Relaxed structures from a DFT study of these cases:
- an O vacancy near the interface of amorphous HfO2 on amorphous InGaZn4O7
- an O vacancy with added Cl near the interface of amorphous HfO2 on amorphous InGaZn4O7

They can include metastable forms and reference structures, such as a clean host or a free molecule. Learned potentials proposed many of the starting structures, and made any amorphous part.

A periodic cell (ClGa11Hf40In11O156Zn44, charge +1), relaxed in r2SCAN:
263
Lattice="11 0 0 0 11 0 0 0 26.5684" pbc="T T T"
O 4.387 8.573 0.184
O 10.943 7.081 0.549
O 2.952 6.436 0.668
O 9.721 9.464 0.836
In 1.451 2.474 0.851
O 6.772 8.93 0.929
Zn 7.34 7.07 1.124
Zn 0.173 10.74 1.053
O 6.177 5.512 1.306
Zn 5.893 1.759 1.444
O 1.273 4.438 1.493
Zn 2.858 8.323 1.495
O 1.865 9.925 1.51
O 5.162 10.947 1.517
In 7.995 10.477 1.578
O 10.85 1.532 2.013
Zn 4.436 5.983 1.985
Zn 3.322 0.029 2.175
Zn 10.178 7.903 2.179
O 7.806 1.421 2.259
O 2.618 1.829 2.477
Zn 5.537 9.111 2.53
O 5.38 3.22 2.561
O 8.892 4.105 2.669
Zn 6.915 4.332 2.699
Ga 9.295 2.34 2.759
O 8.43 7.244 2.778
O 4.242 7.766 2.898
Zn 1.472 5.159 3.23
O 3.452 5.387 3.609
O 0.116 6.507 3.648
O 7.045 9.954 3.579
Zn 0.976 1.82 3.715
In 3.729 3.187 3.741
O 10.251 9.171 3.905
O 3.989 10.57 4.026
In 9.042 5.696 4.112
Zn 5.783 0.212 4.416
O 1.712 3.499 4.442
Zn 8.208 8.685 4.441
O 9.948 1.872 4.502
O 7.084 4.882 4.613
Ga 3.594 7.014 4.628
O 2.186 8.359 4.56
Zn 10.134 10.937 4.72
Ga 0.405 7.958 4.767
O 5.037 2.057 5.039
O 1.261 0.297 5.103
Ga 2.726 10.028 5.178
Zn 6.37 3.367 5.487
O 8.277 7.202 5.66
O 5.03 7.377 5.731
Zn 1.047 4.681 5.902
O 10.048 4.962 5.856
Zn 9.56 3.065 6.097
Zn 6.524 6.153 6.08
O 8.891 10.41 6.113
O 2.374 6.099 6.196
O 5.988 10.84 6.413
Ga 1.188 1.358 6.65
O 0.106 7.965 6.584
O 7.767 2.431 6.737
Zn 4.684 1.331 6.79
Zn 5.303 8.967 6.809
Ga 7.675 0.511 6.941
O 0.453 2.999 6.929
O 5.362 4.505 6.88
O 3.24 9.496 6.91
In 9.471 6.592 7.304
O 2.86 1.15 7.411
Zn 3.727 5.349 7.416
Zn 10.186 9.587 7.373
Zn 1.991 7.705 7.551
O 0.127 0.297 7.732
O 7.634 5.559 7.961
In 6.602 3.691 8.433
O 6.266 8.379 8.416
O 5.232 2.061 8.533
Ga 2.645 10.484 8.497
Zn 0.641 3.935 8.702
O 10.705 5.633 8.716
O 3.501 6.919 8.717
O 7.693 0.306 8.756
O 9.39 8.427 8.764
O 2.598 4.195 8.871
O 1.471 9.098 8.937
Zn 3.302 2.405 9.191
Ga 0.221 0.979 9.453
Zn 5.761 0.55 9.598
In 6.739 6.544 9.573
Zn 4.556 8.357 9.617
O 4.185 10.29 9.632
O 2.028 0.827 9.833
O 10.663 2.662 9.797
In 7.725 9.417 9.828
O 5.364 4.978 10.051
In 10.899 9.016 10.343
In 3.307 5.593 10.373
Ga 10.222 5.987 10.424
O 10.071 10.997 10.445
Zn 8.284 1.415 10.482
O 7.377 3.187 10.451
O 8.409 6.197 10.863
O 6.297 8.116 10.929
O 6.907 0.089 11.113
O 3.988 2.219 11.058
O 0.506 7.146 11.122
Zn 5.55 3.391 11.333
In 3.316 0.098 11.524
O 3.769 7.406 11.506
O 9.012 8.96 11.51
Zn 10.709 2.696 11.746
Zn 8.391 4.398 11.693
O 10.421 4.626 11.709
O 1.527 9.965 11.995
O 2.388 4.81 12.111
Zn 2.118 8.148 12.113
O 9.079 1.673 12.395
Zn 2.675 2.78 12.425
Zn 9.395 10.687 12.368
Ga 5.22 8.102 12.489
Zn 8.186 7.569 12.561
O 4.736 9.877 12.62
Zn 0.64 5.778 12.771
O 0.959 1.939 12.978
Zn 6.441 10.896 12.975
O 5.052 3.963 13.176
O 3.657 1.011 13.45
O 6.405 7.004 13.43
O 8.144 4.283 13.626
O 9.536 6.751 13.739
O 1.536 7.316 13.743
Zn 3.385 4.986 13.791
Zn 0.982 10.748 13.756
O 6.618 1.721 13.853
Ga 8.347 2.444 13.949
Zn 6.366 5.091 13.902
O 7.259 9.449 14.022
O 10.085 10 14.05
Zn 10.752 8.147 14.316
O 2.833 3.183 14.477
Hf 4.775 2.253 14.641
Zn 4.008 10.342 14.57
O 4.439 8.291 14.7
Hf 0.924 2.51 14.987
Cl 0.273 4.922 14.99
O 2.191 9.719 15.01
O 9.771 2.256 15.167
O 3.172 5.758 15.519
Hf 8.893 5.789 15.461
Hf 2.586 7.714 15.517
Hf 6.238 7.832 15.538
O 0.923 0.715 15.592
Hf 8.493 9.965 15.565
O 6.845 5.85 15.698
O 4.837 0.673 15.942
O 8.552 7.836 15.961
O 5.01 3.694 16.102
O 0.609 7.877 16.159
O 7.783 0.735 16.284
O 8.223 3.983 16.327
O 6.664 9.466 16.646
O 10.092 9.843 16.749
O 1.749 3.126 16.822
Hf 1.228 10.228 16.941
Hf 8.923 2.234 17.127
Hf 3.266 4.449 17.098
O 5.137 7.09 17.079
O 9.76 5.964 17.32
O 2.746 8.761 17.336
Hf 6.027 0.157 17.54
Hf 6.548 4.552 17.465
Hf 10.213 7.895 17.626
O 1.984 0.62 18.092
O 10.224 0.994 18.221
O 10.301 3.492 18.168
O 7.267 2.774 18.262
O 2.808 6.074 18.269
O 4.796 4.257 18.516
Hf 4.078 7.81 18.523
Hf 0.924 2.212 18.565
O 0.295 9.389 18.743
O 4.874 9.825 18.706
O 7.544 5.706 18.785
O 7.575 0.237 18.899
O 8.704 8.576 18.854
O 5.139 1.472 19.153
O 2.304 3.703 19.243
Hf 9.455 5.028 19.243
O 0.338 6.901 19.37
Hf 9.407 10.524 19.491
O 5.612 7.385 19.878
Hf 4.19 3.164 20.123
Hf 1.812 5.557 20.106
Hf 7.221 1.895 20.273
Hf 7.631 7.673 20.295
O 8.613 3.546 20.392
O 2.871 7.51 20.44
Hf 1.08 8.693 20.439
Hf 4.383 10.884 20.373
O 2.439 10.215 20.471
O 0.646 1.93 20.565
O 10.92 4.643 20.735
O 9.004 1.035 20.794
O 8.961 6.364 20.919
O 3.363 1.546 21.127
O 5.922 3.344 21.09
O 10.917 10.296 21.07
O 3.567 4.944 21.177
O 8.406 9.438 21.212
O 6.161 0.436 21.336
Hf 10.002 2.641 21.593
Hf 4.724 7.344 21.72
Hf 1.618 0.598 21.825
O 4.689 9.418 21.808
O 10.928 7.944 22.097
O 6.703 7.987 22.192
O 1.421 5.951 22.276
Hf 10.205 5.847 22.472
O 5.765 5.832 22.645
O 7.879 2.456 22.659
Hf 9.829 9.813 22.807
Hf 6.485 10.051 22.759
O 10.865 1.099 22.94
O 1.783 3.282 23
Hf 6.58 4.009 22.956
O 1.752 9.637 22.954
O 10.31 3.886 23.193
Hf 3.008 4.698 23.163
O 8.282 5.447 23.423
O 3.533 7.216 23.351
Hf 1.493 7.666 23.526
O 8.242 10.839 23.518
O 4.65 3.446 23.617
O 2.358 0.965 23.759
O 8.802 8.238 23.801
Hf 7.101 7.033 24.108
O 5.716 0.527 24.178
Hf 0.578 2.424 24.473
O 10.918 6.646 24.487
O 5.957 8.813 24.515
Hf 7.773 1.458 24.662
O 10.835 9.56 24.652
Hf 4.067 1.857 24.847
Zn 9.169 4.083 24.906
O 2.433 5.664 24.873
O 7.211 3.535 24.953
Hf 1.86 10.394 24.98
O 9.563 2.03 25.086
O 5.578 6.057 25.25
O 2.167 8.386 25.308
Hf 3.912 7.139 25.496
O 2.424 2.851 25.61
Hf 9.832 8.063 25.648
O 0.007 4.038 25.746
O 3.67 10.986 25.743
O 8.174 6.957 25.914
O 0.825 0.821 26.029
Hf 5.546 10.126 26.094
O 7.293 0.304 26.281
O 5.167 2.536 26.343
Zn 5.928 4.357 26.263
Hf 1.087 5.601 26.433

A periodic cell (ClGa11Hf40In11O156Zn44, net moment 1 μB), relaxed in r2SCAN:
263
Lattice="11 0 0 0 11 0 0 0 26.5684" pbc="T T T"
O 4.391 8.574 0.177
O 10.941 7.074 0.542
O 2.955 6.436 0.668
In 1.468 2.472 0.845
O 9.726 9.46 0.822
O 6.776 8.927 0.92
Zn 0.177 10.738 1.047
Zn 7.337 7.066 1.115
O 6.181 5.505 1.298
Zn 5.898 1.751 1.439
O 1.284 4.436 1.488
Zn 2.87 8.32 1.504
O 1.871 9.919 1.498
O 5.165 10.941 1.499
In 8.001 10.472 1.573
O 10.86 1.532 1.993
Zn 4.444 5.973 1.983
Zn 3.33 0.022 2.168
O 7.815 1.422 2.236
Zn 10.184 7.899 2.172
O 2.634 1.821 2.465
Zn 5.535 9.117 2.525
O 5.389 3.208 2.558
O 8.897 4.107 2.642
Ga 9.302 2.343 2.737
Zn 6.92 4.322 2.688
O 8.432 7.242 2.763
O 4.256 7.755 2.9
Zn 1.492 5.158 3.226
O 3.473 5.371 3.599
O 0.122 6.504 3.634
O 7.051 9.953 3.569
Zn 0.982 1.807 3.695
In 3.743 3.17 3.748
O 10.251 9.167 3.89
O 4.009 10.545 4.008
In 9.044 5.69 4.096
Zn 5.795 0.192 4.437
O 1.714 3.484 4.422
Zn 8.204 8.667 4.412
O 9.947 1.869 4.478
O 2.197 8.357 4.549
O 7.089 4.874 4.6
Ga 3.6 6.999 4.633
Ga 0.414 7.958 4.749
Zn 10.125 10.936 4.695
O 5.056 2.023 5.037
O 1.271 0.285 5.07
Ga 2.744 10.023 5.17
Zn 6.386 3.346 5.467
O 8.275 7.206 5.648
O 10.032 4.952 5.843
O 5.037 7.372 5.758
Zn 1.021 4.666 5.862
Zn 9.549 3.049 6.077
O 2.363 6.076 6.114
Zn 6.528 6.129 6.081
O 8.89 10.43 6.104
O 5.987 10.8 6.444
Ga 1.204 1.355 6.607
O 0.109 7.973 6.569
O 7.766 2.417 6.74
Zn 4.705 1.334 6.807
O 0.437 2.978 6.899
O 5.359 4.463 6.852
Zn 5.301 8.945 6.861
O 3.246 9.505 6.912
Ga 7.668 0.504 6.956
Zn 3.705 5.292 7.328
In 9.46 6.584 7.295
Zn 10.168 9.592 7.337
O 2.868 1.166 7.385
Zn 1.941 7.679 7.505
O 0.191 0.259 7.715
O 7.6 5.6 7.942
In 6.616 3.684 8.417
Ga 2.623 10.53 8.48
O 5.24 2.047 8.561
Zn 0.661 3.936 8.646
O 3.432 6.852 8.587
O 10.784 5.665 8.659
O 6.154 8.385 8.653
O 9.377 8.439 8.735
O 7.669 0.278 8.774
O 2.611 4.161 8.835
O 1.548 9.076 8.963
Zn 3.314 2.389 9.209
Ga 0.22 1.024 9.408
Zn 4.296 8.372 9.465
Zn 5.763 0.51 9.612
In 6.756 6.525 9.639
O 4.155 10.323 9.651
O 2.015 0.852 9.824
O 10.671 2.704 9.773
In 7.747 9.401 9.875
O 5.376 4.971 10.064
In 3.321 5.578 10.292
In 10.92 9.034 10.271
O 10.068 0.033 10.38
O 7.405 3.164 10.432
Ga 10.323 5.971 10.387
Zn 8.279 1.387 10.48
O 8.518 6.129 10.784
O 3.979 2.213 11.09
O 0.574 7.164 11.077
O 6.912 0.014 11.162
O 3.74 7.535 11.237
Zn 5.59 3.343 11.307
O 6.634 7.907 11.299
O 9.142 8.997 11.487
In 3.307 0.132 11.564
Zn 8.489 4.365 11.648
Zn 10.782 2.711 11.723
O 10.557 4.651 11.703
Zn 2.116 8.228 12.03
O 1.502 10.049 12.041
O 2.585 4.903 12.155
Zn 9.488 10.735 12.324
O 9.142 1.69 12.363
Ga 5.144 8.036 12.384
Zn 2.767 2.887 12.508
Zn 8.225 7.629 12.481
Zn 0.853 5.774 12.696
O 4.67 9.785 12.688
O 1.025 2.02 12.999
Zn 6.421 10.733 13.026
O 5.154 3.839 13.163
O 3.698 1.009 13.51
O 8.169 4.233 13.559
O 5.395 6.729 13.654
O 1.535 7.409 13.676
Zn 6.459 5.073 13.834
Zn 3.715 5.189 13.781
O 9.364 6.817 13.765
Zn 0.924 10.798 13.807
O 6.676 1.579 13.884
Ga 8.367 2.401 13.921
O 7.179 9.132 14.058
O 10.006 10.015 14.054
Zn 10.709 8.147 14.232
O 2.903 3.262 14.548
Hf 4.837 2.277 14.648
Zn 3.915 10.421 14.7
Cl 0.264 4.985 14.882
Hf 0.956 2.591 14.998
O 2.053 9.771 15.088
O 9.761 2.321 15.184
O 4.315 8.564 15.2
Hf 8.926 5.831 15.527
O 3.146 5.851 15.515
Hf 2.445 7.759 15.545
O 0.89 0.806 15.63
O 6.9 5.896 15.594
Hf 6.096 7.807 15.563
Hf 8.463 9.886 15.589
O 4.833 0.759 16.025
O 5.071 3.788 16.052
O 0.487 7.806 16.101
O 8.602 7.822 16.112
O 7.796 0.69 16.297
O 8.204 4.044 16.366
O 6.641 9.433 16.663
O 10.07 9.855 16.743
O 1.711 3.221 16.848
Hf 3.284 4.487 17.012
Hf 1.172 10.309 17
Hf 8.886 2.248 17.127
O 5.244 6.854 17.214
Hf 6.51 4.673 17.449
O 9.807 5.944 17.39
O 2.607 8.721 17.434
Hf 6.022 0.134 17.55
Hf 10.197 7.902 17.654
O 1.996 0.684 18.11
O 10.231 0.986 18.199
O 10.251 3.474 18.207
O 7.256 2.841 18.276
O 2.798 6.044 18.269
O 4.769 4.219 18.48
Hf 4.058 7.765 18.511
Hf 0.902 2.259 18.581
O 4.844 9.806 18.696
O 7.539 5.781 18.822
O 0.251 9.428 18.761
O 7.574 0.271 18.895
O 8.693 8.61 18.885
O 5.14 1.464 19.162
O 2.27 3.693 19.316
Hf 9.417 5.022 19.272
O 0.369 6.943 19.399
Hf 9.4 10.549 19.501
O 5.589 7.401 19.884
Hf 4.173 3.163 20.103
Hf 1.809 5.56 20.113
Hf 7.199 1.918 20.256
Hf 7.612 7.665 20.283
O 8.573 3.572 20.443
O 2.89 7.519 20.419
Hf 1.079 8.7 20.433
Hf 4.378 10.878 20.372
O 2.43 10.227 20.469
O 0.618 1.93 20.574
O 10.904 4.656 20.74
O 8.988 1.061 20.788
O 8.967 6.388 20.928
O 3.358 1.542 21.126
O 5.898 3.346 21.095
O 10.904 10.301 21.08
O 3.577 4.965 21.175
O 8.368 9.465 21.241
O 6.16 0.439 21.329
Hf 9.982 2.646 21.61
Hf 4.716 7.347 21.721
Hf 1.612 0.608 21.821
O 4.694 9.421 21.811
O 10.93 7.953 22.1
O 6.7 7.972 22.184
O 1.423 5.961 22.275
Hf 10.201 5.857 22.477
O 7.876 2.454 22.679
O 5.754 5.831 22.655
Hf 6.519 10.044 22.727
Hf 9.826 9.811 22.813
O 10.859 1.108 22.947
O 1.785 3.29 22.995
Hf 6.579 4.009 22.952
O 1.758 9.641 22.952
O 10.312 3.894 23.203
Hf 3.016 4.703 23.158
O 8.277 5.447 23.413
O 3.527 7.223 23.355
Hf 1.489 7.673 23.528
O 8.253 10.843 23.537
O 4.652 3.449 23.619
O 2.356 0.971 23.754
O 8.801 8.232 23.798
Hf 7.094 7.031 24.105
O 5.725 0.535 24.173
Hf 0.58 2.429 24.473
O 10.916 6.645 24.483
O 5.975 8.818 24.502
O 10.84 9.551 24.648
Hf 7.77 1.462 24.667
Hf 4.075 1.851 24.835
Zn 9.168 4.083 24.913
O 2.434 5.66 24.872
O 7.211 3.546 24.957
Hf 1.864 10.396 24.976
O 9.562 2.037 25.093
O 5.575 6.062 25.252
O 2.163 8.386 25.31
Hf 3.907 7.138 25.498
O 2.429 2.849 25.603
Hf 9.83 8.059 25.646
O 0.011 4.04 25.747
O 3.675 10.981 25.729
O 8.176 6.945 25.907
O 0.827 0.819 26.02
Hf 5.554 10.125 26.08
O 7.296 0.298 26.278
O 5.169 2.53 26.336
Zn 5.926 4.354 26.262
Hf 1.091 5.598 26.433

A periodic cell (ClGa11Hf40In11O156Zn44, charge +1), relaxed in r2SCAN:
263
Lattice="11 0 0 0 11 0 0 0 26.5684" pbc="T T T"
O 4.389 8.574 0.191
O 10.945 7.079 0.548
O 2.952 6.439 0.673
In 1.459 2.473 0.842
O 9.725 9.463 0.83
O 6.778 8.928 0.924
Zn 0.182 10.735 1.046
Zn 7.339 7.066 1.117
O 6.181 5.507 1.306
Zn 5.901 1.753 1.434
O 1.28 4.434 1.491
Zn 2.86 8.32 1.501
O 1.862 9.917 1.539
O 5.165 10.943 1.512
In 7.999 10.476 1.569
O 10.857 1.531 2.003
Zn 4.441 5.982 1.982
Zn 3.329 0.024 2.171
Zn 10.184 7.902 2.172
O 7.814 1.419 2.251
O 2.629 1.825 2.465
Zn 5.536 9.113 2.521
O 5.395 3.207 2.564
Ga 9.302 2.339 2.746
O 8.897 4.104 2.662
Zn 6.921 4.327 2.694
O 8.435 7.241 2.771
O 4.252 7.759 2.907
Zn 1.491 5.158 3.225
O 3.469 5.376 3.605
O 0.124 6.499 3.647
O 7.051 9.952 3.573
Zn 0.985 1.809 3.696
In 3.74 3.174 3.736
O 10.252 9.167 3.9
O 4.002 10.56 4.019
In 9.045 5.692 4.103
Zn 5.793 0.199 4.422
O 1.721 3.483 4.433
Zn 8.207 8.666 4.409
O 9.95 1.868 4.49
O 7.088 4.878 4.611
Ga 3.6 7.006 4.631
O 2.194 8.356 4.563
Zn 10.132 10.934 4.704
Ga 0.411 7.957 4.757
O 5.052 2.037 5.035
O 1.27 0.292 5.083
Ga 2.738 10.025 5.172
Zn 6.378 3.355 5.475
O 8.279 7.209 5.653
O 10.033 4.953 5.849
O 5.03 7.369 5.76
Zn 1.024 4.669 5.87
Zn 9.549 3.053 6.081
O 2.359 6.08 6.141
Zn 6.528 6.139 6.083
O 8.904 10.434 6.118
O 5.994 10.817 6.429
Ga 1.201 1.362 6.618
O 0.104 7.971 6.575
O 7.765 2.427 6.74
Zn 4.7 1.332 6.794
Zn 5.304 8.957 6.84
Ga 7.675 0.512 6.95
O 0.44 2.986 6.908
O 5.35 4.469 6.865
O 3.246 9.51 6.911
In 9.462 6.589 7.299
O 2.868 1.17 7.392
Zn 3.706 5.311 7.35
Zn 10.18 9.595 7.365
Zn 1.934 7.679 7.525
O 0.19 0.27 7.725
O 7.594 5.597 7.932
In 6.595 3.705 8.437
O 5.245 2.05 8.544
Ga 2.622 10.518 8.477
O 3.425 6.864 8.631
O 6.162 8.392 8.574
Zn 0.655 3.939 8.664
O 10.763 5.658 8.669
O 7.688 0.289 8.763
O 2.61 4.165 8.842
O 9.389 8.436 8.753
O 1.519 9.085 8.952
Zn 3.316 2.389 9.195
Ga 0.224 1.013 9.427
Zn 4.355 8.358 9.488
Zn 5.771 0.514 9.587
In 6.765 6.559 9.613
O 4.165 10.307 9.63
O 2.026 0.845 9.828
O 10.673 2.694 9.778
In 7.783 9.426 9.877
O 5.376 4.995 10.051
In 3.313 5.573 10.315
In 10.944 9.036 10.334
O 10.07 0.032 10.404
O 7.383 3.189 10.443
Ga 10.284 5.983 10.392
Zn 8.274 1.418 10.489
O 8.485 6.137 10.767
O 6.909 0.065 11.128
O 3.993 2.214 11.07
O 0.587 7.136 11.07
O 6.63 8.033 11.151
Zn 5.573 3.378 11.328
O 3.808 7.489 11.313
In 3.325 0.103 11.534
O 9.148 8.991 11.517
Zn 10.731 2.71 11.732
Zn 8.437 4.426 11.693
O 10.495 4.643 11.704
O 1.534 9.984 11.997
O 2.486 4.841 12.108
Zn 2.156 8.168 12.063
O 9.1 1.691 12.381
Zn 2.698 2.79 12.44
Ga 5.236 8.099 12.376
Zn 9.472 10.731 12.358
Zn 8.116 7.752 12.619
O 4.719 9.831 12.64
Zn 0.764 5.772 12.705
O 0.974 1.95 12.978
Zn 6.439 10.846 12.994
O 5.083 3.917 13.17
O 3.678 0.989 13.472
O 8.142 4.268 13.603
O 6.059 6.965 13.559
O 9.395 6.81 13.745
O 1.544 7.355 13.691
Zn 3.471 4.99 13.812
Zn 0.97 10.772 13.771
O 6.634 1.671 13.861
Ga 8.349 2.435 13.941
Zn 6.381 5.075 13.903
O 7.308 9.345 13.969
O 10.084 10.018 14.059
Zn 10.724 8.137 14.251
O 2.845 3.194 14.472
Hf 4.794 2.258 14.646
Zn 3.963 10.37 14.646
Cl 0.261 4.962 14.908
Hf 0.918 2.545 14.99
O 4.368 8.448 14.983
O 2.112 9.743 15.045
O 9.768 2.287 15.167
O 3.174 5.799 15.51
Hf 8.896 5.808 15.482
Hf 2.508 7.733 15.53
O 0.911 0.764 15.621
Hf 6.161 7.803 15.584
Hf 8.483 9.937 15.568
O 6.867 5.849 15.686
O 4.825 0.721 15.985
O 8.553 7.836 16.039
O 5.018 3.732 16.078
O 0.539 7.845 16.119
O 7.789 0.725 16.276
O 8.217 3.997 16.342
O 6.644 9.477 16.617
O 10.076 9.854 16.75
O 1.732 3.179 16.817
Hf 1.199 10.264 16.967
Hf 8.906 2.238 17.13
Hf 3.272 4.473 17.087
O 5.198 6.963 17.176
O 9.777 5.954 17.34
O 2.682 8.739 17.38
Hf 6.026 0.158 17.542
Hf 6.537 4.601 17.466
Hf 10.189 7.9 17.626
O 1.994 0.647 18.098
O 10.232 0.991 18.212
O 10.284 3.486 18.181
O 7.261 2.798 18.268
O 2.796 6.071 18.27
O 4.787 4.239 18.507
Hf 4.066 7.796 18.529
Hf 0.919 2.232 18.563
O 0.272 9.396 18.745
O 4.868 9.817 18.696
O 7.547 5.733 18.805
O 7.58 0.255 18.891
O 8.692 8.59 18.868
O 5.141 1.468 19.157
O 2.297 3.704 19.256
Hf 9.449 5.03 19.253
O 0.343 6.909 19.384
Hf 9.405 10.533 19.491
O 5.602 7.393 19.89
Hf 4.184 3.16 20.12
Hf 1.808 5.556 20.113
Hf 7.215 1.905 20.267
Hf 7.624 7.667 20.296
O 8.602 3.556 20.409
O 2.877 7.511 20.434
Hf 1.075 8.691 20.432
Hf 4.383 10.879 20.37
O 2.437 10.213 20.463
O 0.641 1.931 20.562
O 10.918 4.643 20.739
O 9.001 1.044 20.79
O 8.965 6.371 20.927
O 3.362 1.54 21.125
O 5.915 3.344 21.093
O 10.913 10.295 21.07
O 3.568 4.945 21.178
O 8.39 9.448 21.225
O 6.164 0.434 21.33
Hf 9.999 2.643 21.594
Hf 4.722 7.347 21.727
Hf 1.617 0.597 21.816
O 4.691 9.421 21.811
O 10.928 7.947 22.099
O 6.703 7.981 22.194
O 1.422 5.955 22.278
Hf 10.204 5.848 22.476
O 7.877 2.453 22.665
O 5.76 5.832 22.654
Hf 6.498 10.049 22.746
Hf 9.827 9.811 22.806
O 10.866 1.101 22.939
O 1.756 9.637 22.948
O 1.784 3.288 22.996
Hf 6.581 4.009 22.954
O 10.311 3.885 23.197
Hf 3.013 4.7 23.164
O 8.281 5.445 23.422
O 3.529 7.217 23.356
Hf 1.491 7.669 23.527
O 8.247 10.838 23.527
O 4.652 3.446 23.618
O 2.362 0.968 23.75
O 8.802 8.235 23.802
Hf 7.099 7.031 24.11
O 5.719 0.528 24.176
Hf 0.58 2.426 24.468
O 10.92 6.644 24.488
O 5.958 8.811 24.513
O 10.841 9.553 24.646
Hf 7.775 1.459 24.661
Hf 4.072 1.853 24.84
Zn 9.169 4.081 24.909
O 2.438 5.662 24.879
O 7.211 3.537 24.955
Hf 1.862 10.396 24.967
O 9.565 2.03 25.088
O 5.577 6.061 25.257
O 2.169 8.39 25.308
Hf 3.911 7.142 25.499
O 2.426 2.849 25.602
Hf 9.833 8.06 25.645
O 0.01 4.036 25.748
O 3.67 10.983 25.739
O 8.178 6.949 25.913
O 0.83 0.815 26.025
Hf 5.547 10.125 26.086
O 7.29 0.306 26.281
O 5.164 2.535 26.342
Zn 5.926 4.356 26.261
Hf 1.089 5.598 26.433
